Relaxed structures from a DFT study of Co at the Σ19 (331)[1-10] symmetric tilt grain boundary in fcc Cu

They can include metastable forms and reference structures, such as a clean host or a free molecule. Learned potentials proposed many of the starting structures, and made any amorphous part.

A periodic cell (CoCu223, net moment 1.9 μB), relaxed in r2SCAN with the first 40 atoms held:
224
Lattice="10.1135 0 0 5.0567 11.0209 0 0 0 23.4153" pbc="T T T"
Cu 6.321 10.588 0.041
Cu 8.849 10.588 0.041
Cu 11.377 10.588 0.041
Cu 13.906 10.588 0.041
Cu 3.793 7.366 0.924
Cu 6.321 7.366 0.924
Cu 8.849 7.366 0.924
Cu 11.377 7.366 0.924
Cu 2.528 1.456 1.102
Cu 5.057 1.456 1.102
Cu 7.585 1.456 1.102
Cu 10.113 1.456 1.102
Cu 3.793 3.481 1.735
Cu 6.321 3.481 1.735
Cu 8.849 3.481 1.735
Cu 11.377 3.481 1.735
Cu 5.057 9.271 1.764
Cu 7.585 9.271 1.764
Cu 10.113 9.271 1.764
Cu 12.641 9.271 1.764
Cu 2.528 3.761 21.651
Cu 5.057 3.761 21.651
Cu 7.585 3.761 21.651
Cu 10.113 3.761 21.651
Cu 6.321 8.992 21.681
Cu 8.849 8.992 21.681
Cu 11.377 8.992 21.681
Cu 13.906 8.992 21.681
Cu 5.057 6.966 22.313
Cu 7.585 6.966 22.313
Cu 10.113 6.966 22.313
Cu 12.641 6.966 22.313
Cu 1.264 1.856 22.492
Cu 3.793 1.856 22.492
Cu 6.321 1.856 22.492
Cu 8.849 1.856 22.492
Cu 3.793 5.078 23.374
Cu 6.321 5.078 23.374
Cu 8.849 5.078 23.374
Cu 11.377 5.078 23.374
Cu 5.056 5.63 2.312
Cu 7.584 5.63 2.312
Cu 10.112 5.629 2.31
Cu 12.641 5.629 2.311
Cu 1.262 0.13 2.718
Cu 3.791 0.13 2.717
Cu 6.319 0.129 2.716
Cu 8.848 0.129 2.717
Cu 3.79 7.699 3.339
Cu 6.318 7.699 3.34
Cu 8.847 7.699 3.339
Cu 11.375 7.697 3.338
Cu 2.526 2.156 3.484
Cu 5.055 2.156 3.483
Cu 7.584 2.156 3.483
Cu 10.112 2.156 3.484
Cu 3.791 4.245 4.116
Cu 6.319 4.245 4.116
Cu 8.847 4.246 4.116
Cu 11.376 4.246 4.114
Cu 5.054 9.692 4.284
Cu 7.582 9.692 4.284
Cu 10.11 9.692 4.282
Cu 12.64 9.692 4.282
Cu 5.055 6.258 4.92
Cu 7.583 6.258 4.92
Cu 10.111 6.257 4.919
Cu 12.64 6.257 4.919
Cu 1.262 0.689 5.148
Cu 3.789 0.691 5.144
Cu 6.319 0.692 5.141
Cu 8.849 0.69 5.144
Cu 11.375 8.26 5.849
Cu 2.525 2.753 5.852
Cu 5.053 2.752 5.852
Cu 7.583 2.752 5.852
Cu 10.112 2.753 5.853
Cu 3.79 8.261 5.855
Cu 6.319 8.262 5.856
Cu 8.847 8.261 5.855
Cu 3.789 4.813 6.562
Cu 6.318 4.813 6.561
Cu 8.846 4.813 6.562
Cu 11.374 4.813 6.56
Cu 5.053 10.265 6.791
Cu 7.582 10.265 6.791
Cu 10.107 10.269 6.779
Cu 12.641 10.269 6.78
Cu 5.055 6.83 7.424
Cu 7.583 6.829 7.424
Cu 10.111 6.829 7.424
Cu 12.639 6.83 7.424
Cu 1.26 1.259 7.592
Cu 3.784 1.263 7.586
Cu 6.317 1.26 7.582
Cu 8.85 1.263 7.587
Cu 2.525 3.347 8.225
Cu 5.053 3.347 8.223
Cu 7.582 3.346 8.223
Cu 10.111 3.347 8.225
Cu 11.374 8.828 8.349
Cu 6.319 8.822 8.369
Cu 8.851 8.821 8.37
Cu 13.9 8.822 8.371
Cu 3.79 5.372 8.992
Cu 6.318 5.373 8.992
Cu 8.847 5.372 8.992
Cu 11.375 5.369 8.989
Cu 5.056 10.893 9.395
Cu 7.578 10.893 9.395
Cu 10.1 10.909 9.374
Cu 12.646 10.907 9.375
Cu 5.051 7.253 9.944
Cu 7.585 7.253 9.945
Cu 1.258 2.019 9.977
Cu 3.782 2.02 9.977
Cu 6.316 2.019 9.966
Cu 8.849 2.019 9.977
Cu 10.119 7.251 9.951
Cu 12.629 7.25 9.95
Cu 2.523 4.047 10.606
Cu 5.052 4.042 10.605
Cu 7.581 4.041 10.605
Cu 10.11 4.047 10.607
Co 11.378 9.226 10.735
Cu 6.316 9.154 10.784
Cu 8.85 9.159 10.781
Cu 13.898 9.156 10.784
Cu 3.787 5.931 11.667
Cu 6.314 5.931 11.664
Cu 8.841 5.93 11.667
Cu 11.371 5.93 11.676
Cu 1.267 0.418 11.751
Cu 3.801 0.415 11.754
Cu 6.322 0.44 11.756
Cu 8.846 0.415 11.754
Cu 3.793 3.643 12.631
Cu 6.322 3.641 12.63
Cu 8.852 3.642 12.631
Cu 11.379 3.642 12.633
Cu 5.053 9.548 12.81
Cu 7.588 9.547 12.809
Cu 10.12 9.54 12.813
Cu 12.633 9.541 12.814
Cu 3.792 7.523 13.448
Cu 6.321 7.526 13.442
Cu 8.851 7.523 13.449
Cu 2.53 1.737 13.471
Cu 5.057 1.742 13.479
Cu 7.588 1.742 13.478
Cu 10.115 1.737 13.471
Cu 11.378 7.517 13.461
Cu 2.529 5.374 14.027
Cu 5.057 5.378 14.021
Cu 7.585 5.378 14.021
Cu 10.113 5.374 14.027
Cu 6.322 10.877 14.422
Cu 8.851 10.877 14.424
Cu 11.378 10.882 14.427
Cu 13.906 10.877 14.425
Cu 3.793 3.31 15.049
Cu 6.322 3.312 15.049
Cu 8.851 3.309 15.049
Cu 11.378 3.308 15.049
Cu 5.059 8.854 15.193
Cu 7.587 8.854 15.192
Cu 10.115 8.854 15.199
Cu 12.644 8.854 15.199
Cu 3.793 6.765 15.827
Cu 6.322 6.765 15.824
Cu 8.851 6.765 15.827
Cu 11.379 6.763 15.834
Cu 2.528 1.315 15.991
Cu 5.057 1.316 15.994
Cu 7.586 1.316 15.994
Cu 10.114 1.315 15.991
Cu 2.529 4.75 16.629
Cu 5.057 4.752 16.628
Cu 7.586 4.752 16.627
Cu 10.114 4.75 16.629
Cu 6.321 10.321 16.855
Cu 8.849 10.321 16.856
Cu 11.378 10.322 16.857
Cu 13.907 10.321 16.857
Cu 1.264 2.747 17.562
Cu 3.792 2.748 17.562
Cu 6.321 2.748 17.562
Cu 8.85 2.747 17.562
Cu 5.057 8.259 17.562
Cu 7.586 8.26 17.562
Cu 10.114 8.259 17.566
Cu 12.642 8.259 17.566
Cu 3.792 6.197 18.269
Cu 6.321 6.197 18.268
Cu 8.849 6.197 18.269
Cu 11.377 6.197 18.272
Cu 2.528 0.745 18.497
Cu 5.056 0.745 18.498
Cu 7.585 0.745 18.498
Cu 10.113 0.745 18.498
Cu 2.528 4.18 19.132
Cu 5.057 4.181 19.131
Cu 7.585 4.181 19.131
Cu 10.114 4.18 19.132
Cu 6.32 9.753 19.301
Cu 8.849 9.753 19.3
Cu 11.377 9.754 19.301
Cu 13.905 9.753 19.301
Cu 5.055 7.664 19.931
Cu 7.583 7.664 19.931
Cu 10.112 7.664 19.933
Cu 12.64 7.664 19.933
Cu 1.264 2.187 20.077
Cu 3.792 2.188 20.077
Cu 6.32 2.188 20.077
Cu 8.849 2.188 20.077
Cu 3.792 5.639 20.698
Cu 6.32 5.639 20.698
Cu 8.849 5.639 20.698
Cu 11.377 5.639 20.699
Cu 2.528 0.119 21.103
Cu 5.056 0.119 21.103
Cu 7.585 0.119 21.103
Cu 10.113 0.119 21.103

A slab (CoCu223, net moment 1.9 μB), relaxed in r2SCAN with the first 40 atoms held:
224
Lattice="10.1135 0 0 5.0567 11.0209 0 0 0 35.09" pbc="T T F"
Cu 2.552 3.727 16.193
Cu 5.08 3.727 16.193
Cu 7.609 3.727 16.193
Cu 10.136 3.727 16.193
Cu 6.344 9.017 16.222
Cu 8.873 9.017 16.222
Cu 11.401 9.017 16.222
Cu 13.929 9.017 16.222
Cu 5.08 7.002 16.866
Cu 7.609 7.002 16.866
Cu 10.136 7.002 16.866
Cu 12.665 7.002 16.866
Cu 1.288 1.802 16.977
Cu 3.816 1.802 16.977
Cu 6.344 1.802 16.977
Cu 8.873 1.802 16.977
Cu 3.816 5.092 17.889
Cu 6.344 5.092 17.889
Cu 8.873 5.092 17.889
Cu 11.401 5.092 17.889
Cu 6.344 10.6 18.014
Cu 8.873 10.6 18.014
Cu 11.401 10.6 18.014
Cu 13.929 10.6 18.014
Cu 3.816 7.354 18.901
Cu 6.344 7.354 18.901
Cu 8.873 7.354 18.901
Cu 11.401 7.354 18.901
Cu 2.552 1.525 19.023
Cu 5.08 1.525 19.023
Cu 7.609 1.525 19.023
Cu 10.136 1.525 19.023
Cu 3.816 3.534 19.698
Cu 6.344 3.534 19.698
Cu 8.873 3.534 19.698
Cu 11.401 3.534 19.698
Cu 5.08 9.261 19.727
Cu 7.609 9.261 19.727
Cu 10.136 9.261 19.727
Cu 12.665 9.261 19.727
Cu 1.292 0.402 6.467
Cu 3.822 0.401 6.466
Cu 6.352 0.402 6.467
Cu 8.879 0.404 6.469
Cu 5.088 5.942 6.468
Cu 7.616 5.937 6.474
Cu 10.143 5.937 6.474
Cu 12.671 5.942 6.468
Cu 3.823 3.921 7.161
Cu 6.351 3.919 7.168
Cu 8.879 3.917 7.164
Cu 11.408 3.919 7.168
Cu 5.085 9.42 7.18
Cu 7.615 9.422 7.18
Cu 10.142 9.422 7.18
Cu 12.672 9.42 7.18
Cu 2.555 1.914 7.94
Cu 5.087 1.914 7.94
Cu 7.615 1.917 7.941
Cu 10.141 1.917 7.941
Cu 3.821 7.436 7.967
Cu 6.351 7.438 7.968
Cu 8.878 7.438 7.968
Cu 11.405 7.438 7.968
Cu 2.554 5.37 8.822
Cu 5.086 5.369 8.822
Cu 7.615 5.369 8.826
Cu 10.139 5.369 8.826
Cu 6.347 10.882 8.835
Cu 8.876 10.886 8.836
Cu 11.406 10.881 8.835
Cu 13.933 10.883 8.836
Co 3.82 3.309 9.608
Cu 6.35 3.309 9.614
Cu 8.876 3.309 9.615
Cu 11.403 3.308 9.614
Cu 5.083 8.853 9.646
Cu 7.612 8.854 9.645
Cu 10.14 8.854 9.646
Cu 12.669 8.852 9.645
Cu 3.82 6.82 10.443
Cu 6.348 6.824 10.445
Cu 8.876 6.824 10.446
Cu 11.403 6.824 10.446
Cu 2.554 1.295 10.456
Cu 5.085 1.294 10.456
Cu 7.613 1.295 10.455
Cu 10.139 1.295 10.456
Cu 2.554 4.758 11.241
Cu 5.084 4.757 11.242
Cu 7.613 4.757 11.241
Cu 10.139 4.757 11.241
Cu 6.347 10.309 11.305
Cu 8.876 10.309 11.304
Cu 11.405 10.309 11.305
Cu 13.933 10.309 11.303
Cu 1.292 2.721 12.084
Cu 3.819 2.721 12.085
Cu 6.346 2.721 12.084
Cu 8.876 2.721 12.087
Cu 5.082 8.291 12.099
Cu 7.611 8.293 12.1
Cu 10.14 8.293 12.1
Cu 12.669 8.291 12.099
Cu 3.818 6.218 12.858
Cu 6.348 6.22 12.859
Cu 8.875 6.218 12.858
Cu 11.402 6.22 12.859
Cu 2.554 0.716 12.973
Cu 5.083 0.716 12.973
Cu 7.611 0.717 12.971
Cu 10.14 0.717 12.971
Cu 2.554 4.17 13.688
Cu 5.084 4.17 13.689
Cu 7.611 4.171 13.687
Cu 10.14 4.17 13.687
Cu 6.346 9.751 13.807
Cu 8.875 9.752 13.807
Cu 11.404 9.751 13.807
Cu 13.932 9.752 13.806
Cu 5.084 7.679 14.487
Cu 7.613 7.68 14.488
Cu 10.14 7.679 14.487
Cu 12.669 7.679 14.487
Cu 1.291 2.16 14.574
Cu 3.82 2.16 14.575
Cu 6.349 2.16 14.574
Cu 8.877 2.16 14.574
Cu 3.818 5.635 15.271
Cu 6.347 5.635 15.271
Cu 8.875 5.635 15.271
Cu 11.403 5.635 15.271
Cu 2.553 0.103 15.591
Cu 5.082 0.103 15.591
Cu 7.61 0.103 15.591
Cu 10.138 0.103 15.59
Cu 5.08 5.649 20.298
Cu 7.609 5.649 20.298
Cu 10.137 5.649 20.299
Cu 12.665 5.649 20.298
Cu 1.289 0.157 20.624
Cu 3.817 0.157 20.624
Cu 6.345 0.157 20.624
Cu 8.874 0.157 20.624
Cu 3.814 7.695 21.319
Cu 6.343 7.695 21.319
Cu 8.871 7.695 21.319
Cu 11.399 7.695 21.319
Cu 2.551 2.192 21.416
Cu 5.079 2.192 21.416
Cu 7.608 2.192 21.416
Cu 10.136 2.192 21.416
Cu 3.814 4.269 22.095
Cu 6.342 4.269 22.095
Cu 8.87 4.269 22.095
Cu 11.399 4.269 22.095
Cu 5.078 9.71 22.215
Cu 7.606 9.71 22.215
Cu 10.135 9.71 22.215
Cu 12.663 9.71 22.215
Cu 5.078 6.257 22.92
Cu 7.606 6.257 22.92
Cu 10.135 6.257 22.92
Cu 12.663 6.257 22.92
Cu 1.286 0.733 23.041
Cu 3.814 0.733 23.041
Cu 6.343 0.733 23.041
Cu 8.871 0.733 23.041
Cu 2.551 2.803 23.804
Cu 5.08 2.803 23.804
Cu 7.608 2.803 23.804
Cu 10.136 2.803 23.804
Cu 3.815 8.259 23.815
Cu 6.343 8.259 23.815
Cu 8.872 8.259 23.815
Cu 11.4 8.259 23.815
Cu 3.814 4.83 24.587
Cu 6.343 4.83 24.587
Cu 8.871 4.83 24.587
Cu 11.4 4.83 24.587
Cu 5.079 10.301 24.665
Cu 7.607 10.301 24.665
Cu 10.136 10.301 24.665
Cu 12.664 10.301 24.665
Cu 5.079 6.823 25.436
Cu 7.608 6.823 25.436
Cu 10.136 6.823 25.436
Cu 12.664 6.823 25.436
Cu 1.287 1.327 25.458
Cu 3.815 1.327 25.458
Cu 6.344 1.327 25.458
Cu 8.872 1.327 25.458
Cu 2.55 3.383 26.229
Cu 5.079 3.383 26.229
Cu 7.607 3.383 26.229
Cu 10.135 3.383 26.228
Cu 6.343 8.855 26.263
Cu 8.872 8.855 26.263
Cu 11.4 8.855 26.263
Cu 13.928 8.855 26.263
Cu 3.815 5.426 27.104
Cu 6.343 5.426 27.104
Cu 8.872 5.426 27.104
Cu 11.4 5.426 27.104
Cu 5.08 10.936 27.141
Cu 7.609 10.936 27.141
Cu 10.137 10.936 27.141
Cu 12.665 10.936 27.141
Cu 1.287 1.922 27.895
Cu 3.816 1.922 27.895
Cu 6.344 1.922 27.895
Cu 8.872 1.922 27.895
Cu 5.08 7.402 27.911
Cu 7.608 7.402 27.911
Cu 10.137 7.402 27.911
Cu 12.665 7.402 27.911
Cu 2.552 3.932 28.594
Cu 5.08 3.932 28.594
Cu 7.608 3.931 28.594
Cu 10.137 3.931 28.594
Cu 6.346 9.417 28.614
Cu 8.874 9.417 28.614
Cu 11.402 9.417 28.614
Cu 13.931 9.417 28.613

A slab (CoCu223, net moment 1.9 μB), relaxed in r2SCAN with the first 40 atoms held:
224
Lattice="10.1135 0 0 5.0567 11.0209 0 0 0 35.09" pbc="T T F"
Cu 2.552 3.727 16.193
Cu 5.08 3.727 16.193
Cu 7.609 3.727 16.193
Cu 10.136 3.727 16.193
Cu 6.344 9.017 16.222
Cu 8.873 9.017 16.222
Cu 11.401 9.017 16.222
Cu 13.929 9.017 16.222
Cu 5.08 7.002 16.866
Cu 7.609 7.002 16.866
Cu 10.136 7.002 16.866
Cu 12.665 7.002 16.866
Cu 1.288 1.802 16.977
Cu 3.816 1.802 16.977
Cu 6.344 1.802 16.977
Cu 8.873 1.802 16.977
Cu 3.816 5.092 17.889
Cu 6.344 5.092 17.889
Cu 8.873 5.092 17.889
Cu 11.401 5.092 17.889
Cu 6.344 10.6 18.014
Cu 8.873 10.6 18.014
Cu 11.401 10.6 18.014
Cu 13.929 10.6 18.014
Cu 3.816 7.354 18.901
Cu 6.344 7.354 18.901
Cu 8.873 7.354 18.901
Cu 11.401 7.354 18.901
Cu 2.552 1.525 19.023
Cu 5.08 1.525 19.023
Cu 7.609 1.525 19.023
Cu 10.136 1.525 19.023
Cu 3.816 3.534 19.698
Cu 6.344 3.534 19.698
Cu 8.873 3.534 19.698
Cu 11.401 3.534 19.698
Cu 5.08 9.261 19.727
Cu 7.609 9.261 19.727
Cu 10.136 9.261 19.727
Cu 12.665 9.261 19.727
Cu 1.292 0.406 6.471
Cu 3.82 0.406 6.471
Cu 6.348 0.406 6.471
Cu 8.877 0.406 6.471
Cu 5.085 5.934 6.474
Cu 7.613 5.934 6.474
Cu 10.141 5.934 6.474
Cu 12.67 5.934 6.474
Cu 3.821 3.914 7.165
Cu 6.349 3.914 7.165
Cu 8.877 3.914 7.165
Cu 11.406 3.914 7.165
Cu 5.084 9.421 7.181
Cu 7.612 9.421 7.181
Cu 10.141 9.421 7.18
Cu 12.669 9.421 7.18
Cu 2.555 1.915 7.946
Cu 5.083 1.915 7.946
Cu 7.612 1.915 7.946
Cu 10.14 1.915 7.946
Cu 3.819 7.436 7.967
Cu 6.347 7.436 7.967
Cu 8.876 7.436 7.967
Cu 11.404 7.436 7.967
Cu 2.554 5.366 8.825
Cu 5.083 5.365 8.825
Cu 7.611 5.365 8.825
Cu 10.139 5.366 8.825
Cu 6.346 10.882 8.837
Cu 8.875 10.882 8.837
Cu 11.403 10.882 8.837
Cu 13.931 10.882 8.837
Cu 3.818 3.309 9.616
Cu 6.346 3.309 9.616
Cu 8.874 3.309 9.616
Cu 11.403 3.309 9.616
Cu 5.082 8.852 9.645
Cu 7.61 8.852 9.645
Cu 10.138 8.852 9.645
Cu 12.667 8.852 9.645
Cu 3.818 6.822 10.444
Cu 6.346 6.822 10.444
Cu 8.875 6.822 10.444
Cu 11.403 6.822 10.444
Cu 2.554 1.295 10.457
Cu 5.082 1.295 10.457
Cu 7.611 1.295 10.457
Cu 10.139 1.295 10.457
Cu 2.554 4.756 11.241
Cu 5.082 4.756 11.241
Cu 7.61 4.756 11.241
Cu 10.139 4.756 11.241
Cu 6.346 10.309 11.304
Cu 8.875 10.309 11.304
Cu 11.403 10.309 11.304
Cu 13.931 10.309 11.304
Cu 1.289 2.721 12.087
Cu 3.818 2.721 12.087
Cu 6.346 2.72 12.087
Cu 8.874 2.721 12.087
Cu 5.082 8.291 12.099
Cu 7.61 8.291 12.099
Cu 10.138 8.291 12.099
Cu 12.667 8.291 12.099
Cu 3.817 6.218 12.858
Cu 6.346 6.218 12.858
Cu 8.874 6.218 12.858
Cu 11.402 6.218 12.858
Cu 2.553 0.716 12.972
Cu 5.082 0.716 12.972
Cu 7.61 0.716 12.972
Cu 10.138 0.716 12.972
Cu 2.554 4.171 13.688
Cu 5.082 4.171 13.688
Cu 7.61 4.171 13.688
Cu 10.139 4.171 13.688
Cu 6.346 9.751 13.807
Cu 8.875 9.751 13.807
Cu 11.403 9.751 13.807
Cu 13.931 9.751 13.807
Cu 5.084 7.679 14.487
Cu 7.612 7.679 14.487
Cu 10.141 7.679 14.487
Cu 12.669 7.679 14.486
Cu 1.291 2.16 14.575
Cu 3.82 2.159 14.575
Cu 6.348 2.16 14.575
Cu 8.876 2.159 14.575
Cu 3.818 5.635 15.271
Cu 6.347 5.635 15.271
Cu 8.875 5.635 15.271
Cu 11.403 5.635 15.271
Cu 2.553 0.103 15.59
Cu 5.081 0.103 15.591
Cu 7.61 0.103 15.591
Cu 10.138 0.103 15.591
Cu 5.08 5.649 20.298
Cu 7.609 5.649 20.298
Cu 10.137 5.649 20.298
Cu 12.665 5.649 20.298
Cu 1.289 0.156 20.624
Cu 3.817 0.157 20.624
Cu 6.345 0.157 20.624
Cu 8.874 0.157 20.624
Cu 3.814 7.695 21.32
Cu 6.343 7.695 21.319
Cu 8.871 7.695 21.32
Cu 11.399 7.696 21.32
Cu 2.551 2.192 21.415
Cu 5.079 2.192 21.416
Cu 7.608 2.192 21.416
Cu 10.137 2.192 21.415
Cu 3.814 4.269 22.094
Cu 6.342 4.27 22.095
Cu 8.87 4.269 22.094
Cu 11.399 4.27 22.094
Cu 5.078 9.71 22.216
Cu 7.607 9.71 22.216
Cu 10.135 9.71 22.215
Cu 12.664 9.71 22.215
Cu 5.078 6.258 22.92
Cu 7.607 6.258 22.92
Cu 10.135 6.258 22.919
Cu 12.663 6.258 22.919
Cu 1.286 0.733 23.041
Cu 3.814 0.734 23.041
Cu 6.343 0.732 23.041
Cu 8.871 0.734 23.041
Cu 2.552 2.804 23.803
Cu 5.081 2.802 23.804
Cu 7.607 2.802 23.804
Cu 10.136 2.803 23.803
Cu 3.813 8.26 23.817
Cu 6.344 8.26 23.813
Cu 8.874 8.261 23.817
Cu 11.4 8.262 23.819
Cu 3.815 4.83 24.586
Cu 6.343 4.83 24.587
Cu 8.871 4.83 24.585
Cu 11.4 4.83 24.585
Cu 5.08 10.302 24.665
Cu 7.607 10.302 24.665
Cu 10.136 10.301 24.666
Cu 12.664 10.3 24.666
Cu 5.08 6.823 25.434
Cu 7.607 6.823 25.434
Cu 10.137 6.824 25.436
Cu 12.665 6.824 25.436
Cu 1.288 1.329 25.457
Cu 3.815 1.328 25.458
Cu 6.344 1.324 25.459
Cu 8.873 1.327 25.459
Cu 2.551 3.384 26.227
Cu 5.08 3.382 26.227
Cu 7.607 3.382 26.227
Cu 10.136 3.384 26.227
Cu 6.344 8.856 26.262
Cu 8.87 8.855 26.264
Co 11.4 8.857 26.291
Cu 13.931 8.855 26.263
Cu 3.817 5.425 27.102
Cu 6.344 5.425 27.102
Cu 8.87 5.425 27.102
Cu 11.4 5.426 27.1
Cu 5.082 10.94 27.142
Cu 7.607 10.94 27.142
Cu 10.137 10.938 27.145
Cu 12.666 10.938 27.146
Cu 1.287 1.927 27.896
Cu 3.815 1.927 27.894
Cu 6.344 1.928 27.895
Cu 8.874 1.926 27.895
Cu 5.083 7.399 27.912
Cu 7.606 7.398 27.912
Cu 10.135 7.396 27.92
Cu 12.668 7.395 27.919
Cu 2.552 3.937 28.595
Cu 5.08 3.935 28.594
Cu 7.61 3.935 28.594
Cu 10.137 3.937 28.595
Cu 6.346 9.416 28.612
Cu 8.871 9.414 28.61
Cu 11.403 9.418 28.633
Cu 13.935 9.414 28.61

A slab (CoCu223, net moment 1.8 μB), relaxed in r2SCAN with the first 40 atoms held:
224
Lattice="10.1135 0 0 5.0567 11.0209 0 0 0 35.09" pbc="T T F"
Cu 2.552 3.727 16.193
Cu 5.08 3.727 16.193
Cu 7.609 3.727 16.193
Cu 10.136 3.727 16.193
Cu 6.344 9.017 16.222
Cu 8.873 9.017 16.222
Cu 11.401 9.017 16.222
Cu 13.929 9.017 16.222
Cu 5.08 7.002 16.866
Cu 7.609 7.002 16.866
Cu 10.136 7.002 16.866
Cu 12.665 7.002 16.866
Cu 1.288 1.802 16.977
Cu 3.816 1.802 16.977
Cu 6.344 1.802 16.977
Cu 8.873 1.802 16.977
Cu 3.816 5.092 17.889
Cu 6.344 5.092 17.889
Cu 8.873 5.092 17.889
Cu 11.401 5.092 17.889
Cu 6.344 10.6 18.014
Cu 8.873 10.6 18.014
Cu 11.401 10.6 18.014
Cu 13.929 10.6 18.014
Cu 3.816 7.354 18.901
Cu 6.344 7.354 18.901
Cu 8.873 7.354 18.901
Cu 11.401 7.354 18.901
Cu 2.552 1.525 19.023
Cu 5.08 1.525 19.023
Cu 7.609 1.525 19.023
Cu 10.136 1.525 19.023
Cu 3.816 3.534 19.698
Cu 6.344 3.534 19.698
Cu 8.873 3.534 19.698
Cu 11.401 3.534 19.698
Cu 5.08 9.261 19.727
Cu 7.609 9.261 19.727
Cu 10.136 9.261 19.727
Cu 12.665 9.261 19.727
Cu 1.292 0.406 6.471
Cu 3.82 0.406 6.471
Cu 6.348 0.406 6.471
Cu 8.877 0.406 6.471
Cu 5.085 5.934 6.474
Cu 7.613 5.935 6.474
Cu 10.141 5.934 6.474
Cu 12.67 5.934 6.474
Cu 3.821 3.914 7.165
Cu 6.349 3.914 7.165
Cu 8.877 3.914 7.165
Cu 11.406 3.914 7.165
Cu 5.084 9.421 7.18
Cu 7.612 9.421 7.18
Cu 10.141 9.421 7.18
Cu 12.669 9.421 7.18
Cu 2.555 1.915 7.946
Cu 5.083 1.915 7.946
Cu 7.612 1.915 7.946
Cu 10.14 1.915 7.946
Cu 3.819 7.436 7.968
Cu 6.347 7.436 7.967
Cu 8.876 7.436 7.968
Cu 11.404 7.436 7.968
Cu 2.554 5.366 8.825
Cu 5.082 5.366 8.825
Cu 7.611 5.366 8.825
Cu 10.139 5.366 8.825
Cu 6.346 10.882 8.837
Cu 8.875 10.882 8.837
Cu 11.403 10.882 8.837
Cu 13.931 10.882 8.837
Cu 3.818 3.309 9.616
Cu 6.346 3.309 9.616
Cu 8.874 3.309 9.616
Cu 11.403 3.309 9.616
Cu 5.082 8.852 9.645
Cu 7.61 8.852 9.645
Cu 10.138 8.852 9.645
Cu 12.667 8.852 9.645
Cu 3.818 6.822 10.445
Cu 6.346 6.822 10.445
Cu 8.875 6.822 10.445
Cu 11.403 6.822 10.444
Cu 2.554 1.295 10.457
Cu 5.082 1.295 10.457
Cu 7.61 1.295 10.457
Cu 10.139 1.295 10.456
Cu 2.553 4.756 11.241
Cu 5.082 4.756 11.241
Cu 7.61 4.756 11.241
Cu 10.139 4.757 11.241
Cu 6.346 10.309 11.304
Cu 8.875 10.309 11.304
Cu 11.403 10.309 11.304
Cu 13.931 10.309 11.304
Cu 1.289 2.721 12.087
Cu 3.818 2.721 12.087
Cu 6.346 2.721 12.087
Cu 8.874 2.721 12.087
Cu 5.082 8.291 12.099
Cu 7.61 8.291 12.099
Cu 10.138 8.291 12.099
Cu 12.667 8.291 12.099
Cu 3.817 6.218 12.858
Cu 6.346 6.218 12.858
Cu 8.874 6.218 12.858
Cu 11.402 6.218 12.858
Cu 2.553 0.716 12.971
Cu 5.082 0.716 12.972
Cu 7.61 0.716 12.972
Cu 10.138 0.716 12.971
Cu 2.554 4.171 13.688
Cu 5.082 4.171 13.688
Cu 7.611 4.171 13.688
Cu 10.139 4.171 13.688
Cu 6.346 9.751 13.807
Cu 8.874 9.751 13.807
Cu 11.403 9.751 13.807
Cu 13.931 9.751 13.807
Cu 5.084 7.679 14.487
Cu 7.612 7.679 14.487
Cu 10.141 7.679 14.487
Cu 12.669 7.679 14.487
Cu 1.291 2.159 14.575
Cu 3.819 2.159 14.575
Cu 6.348 2.16 14.575
Cu 8.876 2.159 14.575
Cu 3.818 5.635 15.271
Cu 6.347 5.635 15.271
Cu 8.875 5.635 15.271
Cu 11.403 5.635 15.271
Cu 2.553 0.102 15.59
Cu 5.081 0.103 15.591
Cu 7.61 0.103 15.591
Cu 10.138 0.103 15.59
Cu 5.08 5.649 20.298
Cu 7.608 5.648 20.298
Cu 10.137 5.648 20.298
Cu 12.665 5.648 20.299
Cu 1.289 0.157 20.623
Cu 3.817 0.157 20.624
Cu 6.345 0.156 20.623
Cu 8.873 0.157 20.624
Cu 3.815 7.695 21.319
Cu 6.343 7.694 21.319
Cu 8.87 7.694 21.319
Cu 11.399 7.694 21.319
Cu 2.551 2.192 21.416
Cu 5.08 2.192 21.416
Cu 7.607 2.192 21.416
Cu 10.136 2.192 21.415
Cu 3.814 4.269 22.096
Cu 6.342 4.269 22.096
Cu 8.87 4.269 22.096
Cu 11.399 4.269 22.096
Cu 5.079 9.71 22.214
Cu 7.606 9.71 22.214
Cu 10.135 9.71 22.215
Cu 12.664 9.71 22.215
Cu 5.078 6.257 22.921
Cu 7.606 6.256 22.921
Cu 10.134 6.257 22.919
Cu 12.664 6.257 22.919
Cu 1.286 0.733 23.041
Cu 3.815 0.733 23.042
Cu 6.343 0.732 23.04
Cu 8.871 0.733 23.041
Cu 2.552 2.803 23.804
Cu 5.08 2.803 23.803
Cu 7.608 2.803 23.804
Cu 10.136 2.803 23.803
Cu 3.817 8.26 23.813
Cu 6.344 8.26 23.814
Cu 8.871 8.26 23.813
Cu 11.4 8.26 23.813
Cu 3.814 4.83 24.59
Cu 6.343 4.83 24.588
Cu 8.873 4.83 24.59
Cu 11.4 4.83 24.589
Cu 5.079 10.299 24.665
Cu 7.607 10.3 24.664
Cu 10.136 10.299 24.664
Cu 12.664 10.3 24.664
Cu 5.081 6.824 25.434
Cu 7.607 6.824 25.435
Cu 10.136 6.825 25.435
Cu 12.667 6.825 25.434
Cu 1.287 1.324 25.456
Cu 3.817 1.325 25.457
Cu 6.344 1.325 25.457
Cu 8.871 1.325 25.457
Cu 2.553 3.378 26.231
Cu 5.081 3.38 26.228
Cu 7.606 3.381 26.228
Cu 10.134 3.378 26.23
Cu 6.344 8.853 26.265
Cu 8.871 8.857 26.264
Cu 11.401 8.852 26.264
Cu 13.929 8.856 26.264
Cu 3.816 5.426 27.106
Cu 6.344 5.426 27.102
Cu 8.872 5.426 27.107
Co 11.401 5.416 27.101
Cu 5.081 10.936 27.141
Cu 7.608 10.936 27.141
Cu 10.138 10.935 27.14
Cu 12.665 10.935 27.141
Cu 1.287 1.923 27.892
Cu 3.818 1.92 27.896
Cu 6.344 1.923 27.896
Cu 8.87 1.92 27.896
Cu 5.079 7.4 27.915
Cu 7.609 7.401 27.915
Cu 10.137 7.402 27.915
Cu 12.664 7.4 27.916
Cu 2.553 3.932 28.604
Cu 5.08 3.933 28.595
Cu 7.608 3.932 28.595
Cu 10.135 3.931 28.604
Cu 6.345 9.417 28.613
Cu 8.873 9.42 28.616
Cu 11.402 9.419 28.614
Cu 13.932 9.419 28.616
